Relaxed surfaces of AgPt3Sn4 (P63/mmc)

Miller indices refer to the conventional cell with roughly a = 8.6 Å, c = 5.6 Å. A slab's termination, or an adsorbate's site, needn't be the most stable one. Unless it was free, the lattice is the bulk crystal's, which may come from another functional.

A (10-10) slab (4 Ag, 12 Pt and 16 Sn atoms), relaxed in r2SCAN+rVV10 with the first 12 atoms held:
32
Lattice="5.4612 0 0 0 8.3577 0 0 0 27.7192" pbc="T T F"
Pt 0 0 12.025
Pt 2.731 0 12.025
Ag 0 4.179 12.025
Ag 2.731 4.179 12.025
Sn 1.365 2.004 13.281
Sn 1.365 6.354 13.281
Sn 4.096 0 14.438
Sn 4.096 4.179 14.537
Pt 0 2.089 15.644
Pt 2.731 2.089 15.644
Pt 0 6.268 15.644
Pt 2.731 6.268 15.644
Sn 4.096 0 7.357
Sn 4.096 4.179 7.398
Pt 0.006 2.064 8.493
Pt 2.725 2.064 8.493
Pt 0.006 6.294 8.493
Pt 2.725 6.294 8.493
Sn 1.365 4.179 9.443
Sn 1.365 0 9.603
Sn 4.096 2.003 10.79
Sn 4.096 6.354 10.79
Sn 1.365 0 16.758
Sn 1.365 4.179 16.784
Sn 4.096 2.104 18.059
Sn 4.096 6.253 18.059
Pt 2.741 4.179 19.09
Pt 5.451 4.179 19.09
Ag 0.007 0 19.307
Ag 2.723 0 19.307
Sn 1.365 2.284 20.398
Sn 1.365 6.073 20.398

A (11-20) slab (6 Ag, 18 Pt and 24 Sn atoms), relaxed in r2SCAN+rVV10 with the first 16 atoms held:
48
Lattice="5.4612 0 0 0 14.476 0 0 0 24.933" pbc="T T F"
Sn 1.365 1.256 11.379
Sn 4.096 13.22 11.379
Pt 0 3.619 11.465
Pt 2.731 3.619 11.465
Pt 0 10.857 11.465
Pt 2.731 10.857 11.465
Sn 4.096 5.982 11.55
Sn 1.365 8.494 11.55
Ag 0 0 13.554
Ag 2.731 0 13.554
Sn 4.096 2.512 13.554
Sn 1.365 4.825 13.554
Pt 0 7.238 13.554
Pt 2.731 7.238 13.554
Sn 4.096 9.651 13.554
Sn 1.365 11.964 13.554
Sn 1.365 1.14 7.241
Sn 4.096 5.7 7.184
Sn 1.365 8.776 7.184
Sn 4.096 13.336 7.241
Pt 0.008 3.461 7.519
Pt 2.723 3.461 7.519
Pt 2.739 11.015 7.519
Pt 5.453 11.015 7.519
Ag 0 7.238 9.304
Ag 2.731 7.238 9.304
Pt 0 0 9.358
Pt 2.731 0 9.358
Sn 1.365 4.765 9.372
Sn 4.096 9.711 9.372
Sn 4.096 2.351 9.469
Sn 1.365 12.125 9.469
Pt 2.733 3.654 15.645
Pt 5.459 3.654 15.645
Sn 4.096 6.005 15.587
Sn 1.365 8.471 15.587
Pt 0.002 10.822 15.645
Pt 2.728 10.822 15.645
Sn 1.365 1.315 15.684
Sn 4.096 13.161 15.684
Pt 0 0 17.51
Pt 2.731 0 17.51
Sn 4.096 2.327 17.691
Ag 0 7.238 17.723
Ag 2.731 7.238 17.723
Sn 1.365 12.149 17.691
Sn 1.365 4.689 17.76
Sn 4.096 9.787 17.76

A (21-30) slab (8 Ag, 24 Pt and 32 Sn atoms), relaxed in r2SCAN+rVV10 with the first 24 atoms held:
64
Lattice="5.4612 0 0 0 22.1125 0 0 0 26.1798" pbc="T T F"
Sn 4.096 7.832 11.247
Sn 4.096 18.954 11.322
Pt 0 5.528 11.778
Pt 2.731 5.528 11.778
Pt 0 16.584 11.778
Pt 2.731 16.584 11.778
Sn 1.365 14.215 12.234
Sn 1.365 3.224 12.309
Sn 4.096 11.943 12.671
Sn 4.096 0.757 12.784
Ag 0 9.477 13.146
Ag 2.731 9.477 13.146
Pt 0 20.533 13.146
Pt 2.731 20.533 13.146
Sn 1.365 18.196 13.508
Sn 1.365 7.01 13.621
Sn 4.096 15.73 13.983
Sn 4.096 4.738 14.058
Pt 0 2.369 14.514
Pt 2.731 2.369 14.514
Pt 0 13.425 14.514
Pt 2.731 13.425 14.514
Sn 1.365 0 14.97
Sn 1.365 11.121 15.045
Sn 4.096 18.159 7.397
Ag 0.004 15.65 7.726
Ag 2.727 15.65 7.726
Sn 1.365 13.149 8.103
Sn 4.096 10.973 8.609
Sn 4.096 21.911 8.617
Pt 0.016 19.658 9.138
Pt 2.715 19.658 9.138
Pt 0.002 8.695 9.187
Pt 2.728 8.695 9.187
Sn 1.365 6.36 9.495
Sn 1.365 17.366 9.519
Sn 4.096 4.156 9.85
Sn 4.096 14.942 10.073
Ag 2.735 1.634 10.399
Ag 5.457 1.634 10.399
Pt 0.002 12.629 10.413
Pt 2.729 12.629 10.413
Sn 1.365 10.302 10.771
Sn 1.365 21.294 10.82
Sn 4.096 19.833 15.395
Sn 4.096 8.599 15.568
Pt 2.737 6.282 15.817
Pt 5.455 6.282 15.817
Ag 2.732 17.415 15.932
Ag 5.46 17.415 15.932
Sn 1.365 3.968 16.313
Sn 1.365 14.979 16.31
Sn 4.096 1.597 16.79
Sn 4.096 12.583 16.753
Pt 2.745 21.365 17.069
Pt 5.446 21.365 17.069
Pt 2.743 10.278 17.2
Pt 5.448 10.278 17.2
Sn 1.365 7.935 17.507
Sn 1.365 19.215 17.821
Sn 4.096 16.443 18.334
Pt 0 14.152 18.394
Pt 2.731 14.152 18.394
Sn 1.365 11.892 18.89

A (30-31) slab (10 Ag, 30 Pt and 40 Sn atoms), relaxed in r2SCAN+rVV10 with the first 33 atoms held:
80
Lattice="8.3577 0 0 4.1789 17.9112 0 0 0 26.5379" pbc="T T F"
Sn 4.179 2.772 11.062
Sn 2.175 5.737 11.107
Sn 6.182 5.737 11.107
Sn 8.358 2.732 11.153
Pt 2.089 1.035 11.614
Pt 6.268 1.035 11.614
Pt 4.179 9.991 11.614
Ag 8.358 9.991 11.614
Sn 6.182 14.245 12.12
Sn 10.533 14.245 12.12
Sn 8.358 17.25 12.075
Sn 4.179 17.21 12.166
Pt 2.089 3.533 12.717
Pt 6.268 3.533 12.717
Pt 4.179 12.489 12.717
Ag 8.358 12.489 12.717
Sn 4.179 7.767 13.269
Sn 6.182 10.732 13.314
Sn 10.533 10.732 13.314
Sn 8.358 7.727 13.36
Pt 2.089 6.031 13.821
Pt 6.268 6.031 13.821
Pt 4.179 14.986 13.821
Ag 8.358 14.986 13.821
Sn 2.004 1.329 14.327
Sn 6.354 1.329 14.327
Sn 4.179 4.334 14.282
Sn 8.358 4.294 14.372
Pt 2.089 8.528 14.924
Pt 6.268 8.528 14.924
Pt 4.179 17.484 14.924
Ag 8.358 17.484 14.924
Sn 4.179 12.762 15.476
Ag 4.191 17.77 7.591
Sn 2.254 4.258 7.802
Sn 6.114 4.279 7.809
Ag 8.359 2.493 8.289
Pt 4.192 2.453 8.45
Pt 6.292 11.32 8.785
Sn 2.281 0.737 8.878
Sn 6.094 0.732 8.872
Sn 4.231 15.408 8.869
Sn 8.386 15.537 8.955
Ag 8.363 4.992 9.418
Pt 4.175 4.997 9.485
Pt 6.347 13.877 9.526
Pt 10.506 13.861 9.529
Sn 8.554 12.136 9.741
Sn 6.132 9.005 9.777
Sn 2.217 9.214 9.863
Sn 4.124 12.157 9.968
Ag 8.369 7.468 10.53
Pt 6.252 16.462 10.493
Pt 10.481 16.466 10.483
Pt 4.153 7.453 10.606
Sn 10.525 15.715 15.468
Sn 6.187 15.759 15.507
Sn 8.375 12.735 15.606
Pt 6.266 11.073 15.944
Pt 8.349 2.073 16.016
Pt 10.459 11.055 15.963
Ag 4.159 2.089 16.084
Sn 2.078 6.378 16.553
Sn 6.16 6.358 16.555
Sn 4.193 9.415 16.566
Sn 8.354 9.478 16.588
Pt 8.27 4.64 16.997
Pt 6.251 13.55 17.034
Pt 10.499 13.53 17.061
Ag 4.129 4.656 17.164
Sn 6.382 2.867 17.732
Sn 12.482 17.775 17.675
Sn 1.898 3.07 17.796
Pt 8.292 7.209 17.752
Sn 8.511 17.771 17.886
Pt 6.318 16.079 18.124
Pt 10.503 16.087 18.081
Sn 4.215 14.384 18.625
Sn 8.379 14.371 18.575
Pt 2.097 0.768 18.827
